Relaxed structures from a DFT study of gaseous SeOBr; name: bromooxoselenium

They can include metastable forms and fragments. An ion may have rearranged or come apart. Learned potentials proposed many of the starting structures.

The neutral form of SeOBr (1 Br, 1 O and 1 Se atoms, doublet), relaxed in ωB97X-D3(BJ):
3
pbc="F F F"
Se -0.47 0.489 -0.441
O -1.003 0.281 1.074
Br 1.472 -0.77 -0.634

The cation of SeOBr (1 Br, 1 O and 1 Se atoms, charge +1, singlet), relaxed in ωB97X-D3(BJ):
3
pbc="F F F"
Se -0.472 0.447 -0.389
O -0.925 0.238 1.101
Br 1.397 -0.685 -0.712

The anion of SeOBr (1 Br, 1 O and 1 Se atoms, charge -1, triplet), relaxed in ωB97X-D3(BJ):
3
pbc="F F F"
Se -0.368 0.177 0.216
O -1.704 0.802 0.972
Br 2.072 -0.978 -1.188
